Relaxed structures from a DFT study of the Si vacancy at the Si core of the basal 30° Shockley partial in SiC (P63mc)

They can include metastable forms and reference structures, such as a clean host or a free molecule. Learned potentials proposed many of the starting structures, and made any amorphous part.

The defect in the perfect supercell (C448Si447), relaxed in r2SCAN:
895
Lattice="18.6574 -20.1532 -1.5388 18.6574 20.1532 1.5388 0 0 12.3107" pbc="T T T"
Si 17.764 -17.602 -0.002
C 17.77 -15.719 -0.001
Si 15.99 -15.104 -0.001
Si 21.325 -15.097 -0.001
C 15.991 -13.218 -0.001
C 21.323 -13.214 -0.001
Si 14.213 -12.59 -0.001
Si 19.546 -12.584 -0.001
Si 24.878 -12.591 -0.001
C 14.213 -10.697 0
C 19.546 -10.693 -0.001
C 24.878 -10.697 -0.001
Si 10.657 -10.077 0
Si 15.989 -10.072 0
Si 21.324 -10.07 -0.001
Si 26.657 -10.075 0
C 10.656 -8.188 0
C 15.989 -8.185 0
C 21.324 -8.184 -0.001
C 26.658 -8.187 0
Si 7.098 -7.559 0.001
Si 12.432 -7.556 0
Si 17.766 -7.554 0
Si 23.102 -7.554 -0.001
Si 28.436 -7.557 0
C 7.093 -5.663 0.001
C 12.429 -5.662 0
C 17.766 -5.66 0
C 23.102 -5.66 -0.001
C 28.438 -5.662 0
Si 5.308 -5.046 0.008
Si 10.65 -5.039 0.001
Si 15.987 -5.038 0
Si 21.324 -5.037 -0.001
Si 26.661 -5.038 0
Si 31.997 -5.042 0.001
C 5.274 -3.152 0.02
C 10.646 -3.15 0.001
C 15.986 -3.15 0
C 21.325 -3.15 -0.001
C 26.663 -3.15 0
C 32.002 -3.151 0.004
Si 3.468 -2.534 0.046
Si 8.864 -2.522 0.003
Si 14.207 -2.52 0
Si 19.546 -2.52 0
Si 24.884 -2.52 -0.001
Si 30.225 -2.521 0.001
C 3.488 -0.623 0.018
C 8.868 -0.626 0.002
C 14.208 -0.626 0
C 19.546 -0.627 0
C 24.884 -0.626 0
C 30.223 -0.625 0
C 35.591 -0.622 0.037
Si 5.299 0 0.014
Si 10.649 -0.003 0.001
Si 15.987 -0.003 0
Si 21.325 -0.004 -0.001
Si 26.662 -0.003 0
Si 32 -0.001 0.002
Si 18.673 -20.102 1.525
C 18.667 -18.237 1.527
Si 20.44 -17.601 1.544
C 15.106 -15.734 1.538
C 20.435 -15.718 1.539
Si 18.658 -15.098 1.539
C 13.326 -13.224 1.538
C 18.657 -13.215 1.539
C 23.988 -13.221 1.538
Si 16.879 -12.587 1.538
Si 22.213 -12.586 1.539
C 11.548 -10.7 1.539
C 16.879 -10.695 1.538
C 22.212 -10.694 1.539
Si 13.323 -10.074 1.539
Si 18.657 -10.071 1.539
Si 23.991 -10.072 1.538
C 7.99 -8.19 1.539
C 13.322 -8.187 1.539
C 18.656 -8.184 1.539
C 23.991 -8.185 1.538
C 29.323 -8.189 1.539
Si 9.765 -7.557 1.539
Si 15.099 -7.555 1.539
Si 20.434 -7.553 1.538
Si 25.77 -7.555 1.539
C 9.761 -5.662 1.539
C 15.097 -5.661 1.539
C 20.434 -5.66 1.538
C 25.77 -5.661 1.539
C 31.104 -5.664 1.539
Si 7.98 -5.04 1.539
Si 13.318 -5.039 1.539
Si 18.655 -5.037 1.538
Si 23.993 -5.038 1.538
Si 29.329 -5.04 1.539
C 13.317 -3.15 1.539
C 18.655 -3.15 1.539
C 23.994 -3.15 1.538
C 29.332 -3.15 1.539
C 7.971 -3.15 1.539
Si 6.183 -2.525 1.54
Si 11.537 -2.521 1.539
Si 16.877 -2.52 1.539
Si 22.215 -2.52 1.538
Si 27.553 -2.52 1.539
Si 32.899 -2.523 1.539
C 6.195 -0.626 1.539
C 11.539 -0.626 1.539
C 16.877 -0.626 1.539
C 22.215 -0.626 1.538
C 27.553 -0.626 1.539
C 32.894 -0.623 1.538
Si 7.978 -0.003 1.539
Si 13.318 -0.003 1.539
Si 18.656 -0.004 1.539
Si 23.994 -0.003 1.538
Si 29.331 -0.002 1.538
Si 34.663 0.01 1.538
Si 2.626 0.059 1.533
C 2.653 1.924 1.538
C 7.985 1.887 1.538
C 13.32 1.885 1.539
C 18.656 1.884 1.539
C 23.992 1.884 1.539
C 29.326 1.887 1.538
C 34.656 1.9 1.538
Si 4.442 2.532 1.538
Si 9.765 2.517 1.539
Si 15.099 2.515 1.539
Si 20.434 2.514 1.539
Si 25.769 2.516 1.539
Si 31.101 2.52 1.538
C 4.441 4.424 1.538
C 9.768 4.412 1.539
C 15.1 4.409 1.539
C 20.434 4.407 1.539
C 25.768 4.41 1.539
C 31.099 4.415 1.538
Si 7.993 5.038 1.538
Si 13.324 5.034 1.539
Si 18.656 5.031 1.539
Si 23.989 5.032 1.539
Si 29.32 5.037 1.539
C 7.995 6.927 1.538
C 13.325 6.922 1.539
C 18.657 6.918 1.539
C 23.989 6.92 1.539
C 29.319 6.926 1.539
Si 16.88 7.55 1.539
Si 22.211 7.549 1.539
Si 11.55 7.556 1.539
Si 27.541 7.556 1.539
C 16.88 9.442 1.539
C 22.211 9.441 1.539
C 11.551 9.45 1.539
C 27.54 9.45 1.539
Si 13.329 10.073 1.539
Si 18.658 10.064 1.539
Si 23.985 10.069 1.539
C 18.658 11.947 1.539
C 13.331 11.962 1.539
C 23.984 11.956 1.539
Si 15.11 12.59 1.54
Si 20.434 12.579 1.54
C 15.112 14.486 1.541
C 20.437 14.461 1.537
Si 18.676 15.107 1.568
Si 16.966 17.622 1.586
C 18.76 16.99 1.712
Si 3.469 -2.533 3.036
C 35.59 -0.625 3.038
Si 17.772 -17.625 3.081
C 17.772 -15.732 3.076
Si 15.993 -15.109 3.077
Si 21.325 -15.102 3.08
C 15.993 -13.222 3.077
C 21.324 -13.217 3.078
Si 14.214 -12.593 3.077
Si 19.546 -12.586 3.078
Si 24.878 -12.591 3.077
C 14.214 -10.698 3.077
C 19.546 -10.694 3.078
C 24.878 -10.697 3.077
Si 10.658 -10.077 3.078
Si 15.99 -10.073 3.078
Si 21.324 -10.071 3.078
Si 26.657 -10.075 3.077
C 10.656 -8.188 3.078
C 15.989 -8.185 3.078
C 21.324 -8.184 3.077
C 26.658 -8.187 3.078
Si 7.098 -7.559 3.078
Si 12.432 -7.556 3.078
Si 17.766 -7.554 3.077
Si 23.102 -7.554 3.077
Si 28.436 -7.557 3.078
C 7.093 -5.663 3.078
C 12.429 -5.662 3.078
C 17.765 -5.66 3.077
C 23.102 -5.66 3.077
C 28.438 -5.662 3.078
Si 5.308 -5.045 3.072
Si 10.65 -5.039 3.078
Si 15.987 -5.038 3.078
Si 21.324 -5.037 3.077
Si 26.661 -5.038 3.078
Si 31.997 -5.042 3.078
C 5.274 -3.151 3.06
C 10.646 -3.15 3.077
C 15.986 -3.15 3.078
C 21.325 -3.15 3.077
C 26.663 -3.15 3.078
C 32.002 -3.151 3.075
Si 8.864 -2.522 3.076
Si 14.207 -2.52 3.078
Si 19.546 -2.52 3.078
Si 24.884 -2.52 3.078
Si 30.224 -2.521 3.077
C 3.487 -0.623 3.057
C 8.868 -0.626 3.076
C 14.208 -0.626 3.078
C 19.546 -0.627 3.078
C 24.884 -0.626 3.078
C 30.223 -0.625 3.077
Si 5.298 0 3.063
Si 10.649 -0.003 3.077
Si 15.987 -0.003 3.078
Si 21.325 -0.004 3.078
Si 26.662 -0.003 3.078
Si 32 -0.001 3.075
C 5.316 1.889 3.075
C 10.652 1.886 3.077
C 15.988 1.884 3.078
C 21.324 1.884 3.078
C 26.659 1.885 3.078
C 31.993 1.889 3.076
Si 7.099 2.519 3.077
Si 12.432 2.516 3.078
Si 17.766 2.514 3.078
Si 23.102 2.515 3.078
Si 28.436 2.517 3.077
Si 33.764 2.526 3.076
C 7.103 4.414 3.077
C 12.434 4.411 3.078
C 17.767 4.407 3.078
C 23.101 4.408 3.078
C 28.433 4.412 3.077
Si 5.331 5.045 3.078
Si 10.658 5.036 3.078
Si 15.99 5.032 3.078
Si 21.323 5.031 3.078
Si 26.655 5.035 3.078
Si 31.985 5.041 3.077
C 10.66 6.925 3.078
C 15.991 6.919 3.078
C 21.323 6.917 3.078
C 26.654 6.923 3.078
Si 19.545 7.548 3.078
Si 8.885 7.558 3.077
Si 14.215 7.552 3.078
Si 24.876 7.553 3.078
Si 30.206 7.559 3.078
C 14.215 9.446 3.078
C 19.546 9.439 3.078
C 24.875 9.446 3.078
C 8.886 9.453 3.077
Si 10.664 10.075 3.078
Si 15.993 10.067 3.078
Si 21.322 10.064 3.078
Si 26.649 10.074 3.078
C 21.322 11.946 3.079
C 15.993 11.952 3.078
Si 12.444 12.594 3.078
Si 17.772 12.579 3.079
Si 23.094 12.588 3.079
C 17.769 14.461 3.079
C 23.088 14.476 3.079
Si 16.008 15.104 3.079
Si 21.291 15.103 3.08
C 16.012 16.998 3.079
C 21.124 16.983 3.081
C 19.548 17.181 3.088
C 18.758 16.978 4.454
C 18.664 -18.265 4.61
Si 20.437 -17.626 4.617
C 15.108 -15.739 4.615
C 20.435 -15.732 4.616
Si 18.66 -15.108 4.616
C 13.328 -13.227 4.616
C 18.658 -13.221 4.616
C 23.988 -13.222 4.616
Si 16.88 -12.59 4.616
Si 22.213 -12.588 4.617
C 11.548 -10.701 4.616
C 16.88 -10.697 4.616
C 22.213 -10.695 4.616
Si 13.324 -10.075 4.616
Si 18.657 -10.071 4.616
Si 23.991 -10.073 4.616
C 7.991 -8.19 4.616
C 13.322 -8.187 4.616
C 18.656 -8.184 4.616
C 23.991 -8.185 4.616
C 29.324 -8.188 4.617
Si 9.765 -7.557 4.616
Si 15.099 -7.555 4.616
Si 20.434 -7.553 4.616
Si 25.77 -7.555 4.616
C 9.762 -5.662 4.616
C 15.097 -5.661 4.616
C 20.434 -5.66 4.616
C 25.77 -5.661 4.617
C 31.105 -5.663 4.617
Si 7.981 -5.04 4.615
Si 13.318 -5.039 4.616
Si 18.655 -5.037 4.616
Si 23.993 -5.038 4.616
Si 29.329 -5.04 4.617
C 13.316 -3.15 4.616
C 18.655 -3.15 4.616
C 23.994 -3.15 4.617
C 29.333 -3.15 4.616
C 7.968 -3.15 4.61
Si 6.18 -2.526 4.604
Si 11.536 -2.521 4.616
Si 16.876 -2.52 4.617
Si 22.215 -2.52 4.616
Si 27.555 -2.52 4.616
Si 32.91 -2.526 4.602
C 0.899 -0.627 4.57
C 6.187 -0.626 4.605
C 11.538 -0.626 4.616
C 16.877 -0.626 4.617
C 22.215 -0.626 4.616
C 27.554 -0.626 4.616
C 32.904 -0.627 4.605
Si 2.66 0.009 4.614
Si 7.975 -0.004 4.611
Si 13.318 -0.003 4.616
Si 18.656 -0.004 4.617
Si 23.994 -0.003 4.617
Si 29.332 -0.003 4.615
Si 34.68 -0.002 4.607
C 2.663 1.9 4.615
C 7.984 1.886 4.615
C 13.32 1.885 4.616
C 18.656 1.884 4.617
C 23.992 1.884 4.617
C 29.327 1.886 4.616
C 34.662 1.888 4.609
Si 4.439 2.527 4.618
Si 9.765 2.517 4.616
Si 15.099 2.515 4.617
Si 20.434 2.514 4.616
Si 25.769 2.516 4.617
Si 31.102 2.518 4.615
C 4.441 4.421 4.616
C 9.768 4.412 4.616
C 15.1 4.409 4.617
C 20.434 4.407 4.617
C 25.768 4.41 4.617
C 31.099 4.414 4.616
Si 7.994 5.038 4.616
Si 13.324 5.034 4.617
Si 18.656 5.031 4.617
Si 23.989 5.032 4.617
Si 29.321 5.037 4.616
C 7.995 6.927 4.616
C 13.325 6.922 4.617
C 18.657 6.917 4.617
C 23.989 6.92 4.617
C 29.319 6.925 4.616
Si 16.88 7.55 4.617
Si 22.211 7.549 4.617
Si 11.55 7.556 4.617
Si 27.541 7.556 4.617
C 16.88 9.442 4.617
C 22.211 9.441 4.618
C 11.551 9.45 4.617
C 27.54 9.45 4.617
Si 13.329 10.073 4.617
Si 18.658 10.064 4.617
Si 23.985 10.069 4.617
C 18.658 11.947 4.618
C 13.331 11.961 4.617
C 23.984 11.956 4.618
Si 15.11 12.59 4.617
Si 20.434 12.577 4.618
C 15.112 14.485 4.617
C 20.437 14.46 4.622
Si 18.675 15.101 4.594
Si 16.965 17.617 4.575
C 32.013 -3.149 6.149
Si 3.538 -2.525 6.148
C 35.551 -0.627 6.149
Si 0.002 -0.003 6.143
Si 16.014 15.108 6.149
C 16.042 17.001 6.129
Si 19.545 17.616 6.078
Si 17.774 -17.633 6.153
C 17.773 -15.738 6.153
Si 15.995 -15.113 6.154
Si 21.324 -15.107 6.154
C 15.993 -13.225 6.154
C 21.324 -13.22 6.154
Si 14.214 -12.594 6.155
Si 19.547 -12.588 6.154
Si 24.878 -12.591 6.155
C 14.214 -10.699 6.155
C 19.546 -10.695 6.155
C 24.879 -10.697 6.155
Si 10.658 -10.077 6.155
Si 15.99 -10.073 6.155
Si 21.324 -10.071 6.155
Si 26.657 -10.075 6.155
C 10.656 -8.188 6.155
C 15.989 -8.185 6.155
C 21.324 -8.184 6.155
C 26.658 -8.187 6.155
Si 7.102 -7.56 6.156
Si 12.432 -7.556 6.155
Si 17.766 -7.554 6.155
Si 23.102 -7.554 6.155
Si 28.437 -7.556 6.156
C 7.099 -5.665 6.156
C 12.429 -5.662 6.155
C 17.765 -5.66 6.155
C 23.102 -5.66 6.155
C 28.439 -5.662 6.156
Si 5.321 -5.044 6.154
Si 10.65 -5.039 6.155
Si 15.986 -5.038 6.155
Si 21.324 -5.037 6.155
Si 26.662 -5.038 6.155
Si 32 -5.039 6.154
C 5.314 -3.152 6.154
C 10.644 -3.15 6.154
C 15.985 -3.15 6.155
C 21.325 -3.15 6.155
C 26.665 -3.15 6.156
Si 8.863 -2.522 6.152
Si 14.206 -2.52 6.155
Si 19.546 -2.52 6.155
Si 24.885 -2.52 6.155
Si 30.23 -2.521 6.152
C 3.541 -0.623 6.15
C 8.865 -0.626 6.152
C 14.207 -0.626 6.156
C 19.546 -0.627 6.155
C 24.885 -0.626 6.155
C 30.227 -0.626 6.152
Si 5.317 -0.001 6.154
Si 10.647 -0.003 6.154
Si 15.986 -0.004 6.155
Si 21.325 -0.004 6.155
Si 26.664 -0.003 6.155
Si 32.006 -0.004 6.151
C 5.324 1.89 6.154
C 10.652 1.886 6.155
C 15.988 1.884 6.155
C 21.324 1.884 6.155
C 26.66 1.885 6.155
C 31.996 1.886 6.152
Si 7.102 2.52 6.155
Si 12.431 2.516 6.155
Si 17.766 2.514 6.155
Si 23.102 2.515 6.155
Si 28.437 2.517 6.155
Si 33.769 2.518 6.153
C 7.105 4.415 6.155
C 12.434 4.41 6.155
C 17.767 4.408 6.156
C 23.101 4.408 6.155
C 28.434 4.411 6.155
Si 5.331 5.043 6.155
Si 10.659 5.036 6.155
Si 15.99 5.032 6.156
Si 21.323 5.031 6.155
Si 26.655 5.034 6.155
Si 31.986 5.038 6.154
C 10.661 6.925 6.155
C 15.991 6.92 6.156
C 21.323 6.918 6.156
C 26.654 6.923 6.155
Si 19.546 7.549 6.156
Si 8.886 7.558 6.155
Si 14.215 7.553 6.156
Si 24.876 7.553 6.156
Si 30.206 7.557 6.155
C 14.216 9.447 6.156
C 19.546 9.441 6.157
C 24.876 9.446 6.156
C 8.886 9.453 6.155
Si 10.665 10.076 6.155
Si 15.994 10.07 6.155
Si 21.323 10.066 6.157
Si 26.65 10.074 6.155
C 15.995 11.957 6.155
C 21.323 11.95 6.158
Si 12.445 12.595 6.156
Si 17.774 12.588 6.156
Si 23.095 12.588 6.156
C 17.778 14.477 6.154
C 23.094 14.483 6.156
Si 21.316 15.102 6.15
C 21.314 16.996 6.15
C 18.663 -18.263 7.697
Si 20.437 -17.624 7.691
C 15.108 -15.739 7.693
C 20.435 -15.73 7.693
Si 18.66 -15.106 7.691
C 13.327 -13.226 7.694
C 18.658 -13.219 7.692
C 23.988 -13.222 7.693
Si 16.88 -12.59 7.693
Si 22.213 -12.587 7.692
C 11.548 -10.701 7.694
C 16.88 -10.696 7.693
C 22.213 -10.694 7.693
Si 13.323 -10.075 7.694
Si 18.657 -10.071 7.693
Si 23.991 -10.073 7.693
C 7.992 -8.191 7.695
C 13.322 -8.187 7.694
C 18.656 -8.184 7.694
C 23.991 -8.185 7.694
C 29.325 -8.187 7.694
Si 9.766 -7.558 7.694
Si 15.099 -7.555 7.694
Si 20.434 -7.553 7.694
Si 25.77 -7.555 7.694
C 9.764 -5.663 7.694
C 15.097 -5.661 7.694
C 20.434 -5.66 7.694
C 25.77 -5.661 7.694
C 31.109 -5.66 7.695
Si 7.985 -5.041 7.695
Si 13.318 -5.038 7.694
Si 18.655 -5.037 7.694
Si 23.993 -5.038 7.694
Si 29.332 -5.039 7.694
C 7.98 -3.152 7.695
C 13.314 -3.15 7.694
C 23.994 -3.15 7.694
C 18.655 -3.15 7.694
C 29.34 -3.149 7.694
Si 6.202 -2.523 7.695
Si 11.534 -2.521 7.694
Si 16.876 -2.52 7.694
Si 22.215 -2.52 7.694
Si 27.558 -2.52 7.694
Si 32.896 -2.523 7.695
C 0.888 -0.628 7.694
C 6.204 -0.625 7.694
C 11.535 -0.626 7.694
C 16.877 -0.626 7.694
C 22.216 -0.626 7.694
C 27.557 -0.626 7.694
C 32.89 -0.626 7.694
Si 2.662 0 7.694
Si 7.982 -0.002 7.694
Si 13.316 -0.003 7.694
Si 18.656 -0.004 7.694
Si 23.994 -0.003 7.694
Si 29.336 -0.003 7.694
Si 34.663 -0.003 7.694
C 2.663 1.892 7.693
C 7.988 1.887 7.694
C 13.319 1.885 7.694
C 18.656 1.884 7.694
C 23.992 1.884 7.694
C 29.329 1.885 7.694
C 34.659 1.887 7.693
Si 4.44 2.523 7.694
Si 9.766 2.518 7.694
Si 15.098 2.515 7.694
Si 20.434 2.514 7.694
Si 25.769 2.516 7.694
Si 31.105 2.516 7.693
C 4.441 4.418 7.694
C 9.769 4.413 7.694
C 15.1 4.409 7.694
C 20.434 4.408 7.694
C 25.768 4.41 7.694
C 31.1 4.412 7.693
Si 7.995 5.039 7.694
Si 13.324 5.034 7.694
Si 18.656 5.032 7.694
Si 23.989 5.033 7.694
Si 29.321 5.036 7.694
C 7.996 6.928 7.694
C 13.326 6.923 7.695
C 18.657 6.919 7.695
C 23.989 6.92 7.694
C 29.32 6.925 7.694
Si 11.551 7.556 7.694
Si 16.88 7.552 7.695
Si 22.211 7.55 7.695
Si 27.541 7.555 7.694
C 16.881 9.446 7.695
C 22.211 9.443 7.696
C 11.552 9.451 7.694
C 27.54 9.45 7.694
Si 13.33 10.075 7.694
Si 18.659 10.069 7.695
Si 23.986 10.071 7.695
C 13.333 11.964 7.695
C 18.66 11.956 7.696
C 23.985 11.959 7.695
Si 15.112 12.595 7.694
Si 20.435 12.588 7.694
C 15.117 14.492 7.692
C 20.437 14.483 7.695
Si 18.663 15.107 7.686
C 18.669 17.002 7.664
Si 16.901 17.626 7.682
Si 17.769 -17.618 9.224
C 17.771 -15.727 9.23
Si 15.992 -15.107 9.231
Si 21.325 -15.101 9.228
C 15.992 -13.221 9.232
C 21.324 -13.216 9.231
Si 14.213 -12.592 9.232
Si 19.546 -12.586 9.231
Si 24.878 -12.591 9.232
C 14.213 -10.698 9.233
C 19.546 -10.694 9.232
C 24.878 -10.697 9.232
Si 10.658 -10.077 9.233
Si 15.989 -10.072 9.232
Si 21.324 -10.071 9.232
Si 26.657 -10.075 9.233
C 10.656 -8.188 9.233
C 15.989 -8.185 9.232
C 21.324 -8.184 9.232
C 26.658 -8.187 9.233
Si 7.102 -7.56 9.234
Si 12.432 -7.556 9.233
Si 17.766 -7.554 9.232
Si 23.102 -7.554 9.232
Si 28.437 -7.556 9.233
C 7.099 -5.665 9.234
C 12.429 -5.662 9.233
C 17.765 -5.66 9.233
C 23.102 -5.66 9.232
C 28.439 -5.661 9.233
Si 5.321 -5.044 9.236
Si 10.65 -5.039 9.234
Si 15.986 -5.038 9.233
Si 21.324 -5.037 9.232
Si 26.662 -5.038 9.232
Si 32.001 -5.039 9.236
C 5.314 -3.152 9.236
C 10.644 -3.15 9.235
C 15.985 -3.15 9.233
C 21.325 -3.15 9.232
C 26.665 -3.15 9.232
C 32.013 -3.148 9.241
Si 3.538 -2.524 9.242
Si 8.863 -2.522 9.237
Si 14.206 -2.52 9.233
Si 19.546 -2.52 9.233
Si 24.885 -2.52 9.232
Si 30.23 -2.521 9.237
C 3.541 -0.623 9.237
C 8.865 -0.626 9.237
C 14.207 -0.626 9.233
C 19.546 -0.627 9.233
C 24.885 -0.626 9.232
C 30.227 -0.626 9.236
C 35.551 -0.626 9.239
Si 0.001 0 9.243
Si 5.317 -0.001 9.235
Si 10.647 -0.003 9.235
Si 15.986 -0.004 9.233
Si 21.325 -0.004 9.233
Si 26.664 -0.003 9.232
Si 32.006 -0.004 9.237
C 5.324 1.89 9.233
C 10.652 1.886 9.234
C 15.988 1.884 9.233
C 21.324 1.884 9.233
C 26.66 1.885 9.232
C 31.995 1.886 9.234
Si 7.102 2.52 9.232
Si 12.431 2.516 9.233
Si 17.766 2.514 9.233
Si 23.102 2.515 9.233
Si 28.437 2.517 9.232
Si 33.768 2.519 9.232
C 7.105 4.415 9.232
C 12.434 4.411 9.233
C 17.766 4.408 9.233
C 23.101 4.408 9.233
C 28.434 4.411 9.232
Si 5.331 5.043 9.232
Si 10.659 5.036 9.233
Si 15.99 5.033 9.233
Si 21.323 5.031 9.233
Si 26.655 5.035 9.233
Si 31.986 5.038 9.232
C 10.661 6.925 9.233
C 15.991 6.921 9.233
C 21.323 6.918 9.233
C 26.654 6.923 9.233
Si 8.886 7.559 9.233
Si 14.216 7.555 9.233
Si 19.546 7.55 9.233
Si 24.876 7.553 9.233
Si 30.206 7.558 9.233
C 14.217 9.45 9.233
C 19.546 9.443 9.234
C 24.876 9.447 9.233
C 8.887 9.453 9.233
Si 10.665 10.077 9.233
Si 15.995 10.074 9.233
Si 21.323 10.069 9.234
Si 26.65 10.074 9.233
C 15.997 11.963 9.234
C 21.323 11.957 9.234
Si 12.447 12.597 9.233
Si 17.775 12.594 9.234
Si 23.097 12.59 9.234
C 17.78 14.492 9.235
C 23.096 14.486 9.234
Si 16.006 15.113 9.234
Si 21.319 15.108 9.234
C 16.015 17.005 9.234
C 21.32 17 9.234
Si 19.549 17.623 9.235
Si 18.673 -20.083 10.775
C 18.663 -18.223 10.774
Si 20.439 -17.598 10.763
C 15.106 -15.733 10.77
C 20.436 -15.716 10.769
Si 18.658 -15.098 10.769
C 13.326 -13.224 10.771
C 18.657 -13.214 10.77
C 23.988 -13.221 10.771
Si 16.879 -12.587 10.771
Si 22.213 -12.586 10.77
C 11.547 -10.7 10.772
C 16.879 -10.694 10.771
C 22.212 -10.694 10.771
Si 13.323 -10.074 10.771
Si 18.656 -10.07 10.771
Si 23.991 -10.072 10.771
C 7.991 -8.19 10.773
C 13.322 -8.186 10.772
C 18.656 -8.184 10.771
C 23.991 -8.185 10.771
C 29.324 -8.188 10.772
Si 9.765 -7.557 10.772
Si 15.099 -7.555 10.771
Si 20.434 -7.553 10.771
Si 25.77 -7.555 10.771
C 9.762 -5.662 10.773
C 15.097 -5.661 10.772
C 20.434 -5.66 10.771
C 25.77 -5.661 10.771
C 31.105 -5.663 10.773
Si 7.981 -5.04 10.775
Si 13.318 -5.039 10.772
Si 18.655 -5.037 10.771
Si 23.993 -5.038 10.771
Si 29.329 -5.04 10.772
C 13.316 -3.15 10.772
C 18.655 -3.15 10.771
C 23.994 -3.15 10.771
C 29.333 -3.15 10.772
C 7.968 -3.15 10.779
Si 6.18 -2.526 10.786
Si 11.536 -2.521 10.773
Si 16.876 -2.52 10.771
Si 22.215 -2.52 10.771
Si 27.555 -2.52 10.771
Si 32.911 -2.525 10.788
C 0.899 -0.622 10.816
C 6.187 -0.626 10.783
C 11.538 -0.626 10.773
C 16.877 -0.626 10.771
C 22.215 -0.626 10.771
C 27.554 -0.626 10.772
C 32.904 -0.626 10.783
Si 2.659 0.01 10.772
Si 7.975 -0.004 10.777
Si 13.318 -0.003 10.772
Si 18.656 -0.004 10.771
Si 23.994 -0.003 10.771
Si 29.332 -0.003 10.772
Si 34.68 0.001 10.78
C 2.663 1.901 10.771
C 7.984 1.886 10.773
C 13.32 1.885 10.772
C 18.656 1.884 10.772
C 23.992 1.884 10.771
C 29.327 1.886 10.771
C 34.661 1.89 10.776
Si 4.439 2.528 10.769
Si 9.765 2.517 10.772
Si 15.099 2.515 10.772
Si 20.434 2.514 10.772
Si 25.769 2.516 10.771
Si 31.102 2.519 10.771
C 4.441 4.422 10.771
C 9.768 4.412 10.772
C 15.1 4.409 10.772
C 20.434 4.407 10.772
C 25.768 4.41 10.771
C 31.099 4.414 10.771
Si 7.994 5.039 10.771
Si 13.324 5.035 10.772
Si 18.656 5.032 10.772
Si 23.989 5.033 10.772
Si 29.321 5.037 10.771
C 7.995 6.927 10.772
C 13.326 6.923 10.772
C 18.657 6.919 10.772
C 23.989 6.92 10.772
C 29.319 6.925 10.771
Si 11.551 7.556 10.772
Si 16.88 7.552 10.772
Si 22.211 7.55 10.772
Si 27.541 7.556 10.772
C 16.881 9.446 10.772
C 22.211 9.443 10.772
C 11.552 9.451 10.772
C 27.54 9.45 10.772
Si 13.33 10.075 10.772
Si 18.659 10.069 10.772
Si 23.986 10.071 10.772
C 13.333 11.964 10.772
C 18.66 11.957 10.773
C 23.985 11.959 10.773
Si 15.113 12.595 10.774
Si 20.435 12.588 10.774
C 15.118 14.492 10.776
C 20.437 14.483 10.774
Si 18.663 15.108 10.784
C 18.67 17.003 10.808
Si 16.901 17.627 10.786
C 5.316 1.89 12.312
C 10.653 1.886 12.311
C 15.988 1.884 12.311
C 21.324 1.884 12.31
C 26.659 1.885 12.31
C 31.993 1.889 12.31
Si 7.099 2.519 12.311
Si 12.432 2.516 12.311
Si 17.766 2.514 12.31
Si 23.102 2.515 12.31
Si 28.436 2.517 12.31
Si 33.764 2.527 12.31
C 7.103 4.414 12.31
C 12.434 4.411 12.311
C 17.767 4.408 12.311
C 23.101 4.408 12.31
C 28.433 4.412 12.31
Si 5.331 5.046 12.309
Si 10.658 5.036 12.311
Si 15.99 5.033 12.311
Si 21.323 5.031 12.31
Si 26.655 5.035 12.31
Si 31.985 5.041 12.31
C 10.66 6.925 12.31
C 15.991 6.92 12.31
C 21.323 6.918 12.31
C 26.654 6.923 12.311
Si 19.546 7.549 12.31
Si 8.885 7.558 12.31
Si 14.215 7.554 12.311
Si 24.876 7.553 12.311
Si 30.205 7.559 12.31
C 14.216 9.448 12.311
C 19.546 9.441 12.31
C 24.875 9.446 12.311
C 8.886 9.453 12.31
Si 10.665 10.076 12.311
Si 15.994 10.071 12.312
Si 21.323 10.066 12.31
Si 26.65 10.074 12.311
C 15.996 11.958 12.312
C 21.322 11.951 12.31
Si 12.445 12.595 12.311
Si 17.774 12.59 12.313
Si 23.095 12.589 12.312
C 17.78 14.48 12.318
C 23.094 14.483 12.312
Si 16.014 15.11 12.321
Si 21.316 15.103 12.318
C 16.044 17.004 12.341
C 21.314 16.997 12.319
Si 19.547 17.62 12.394
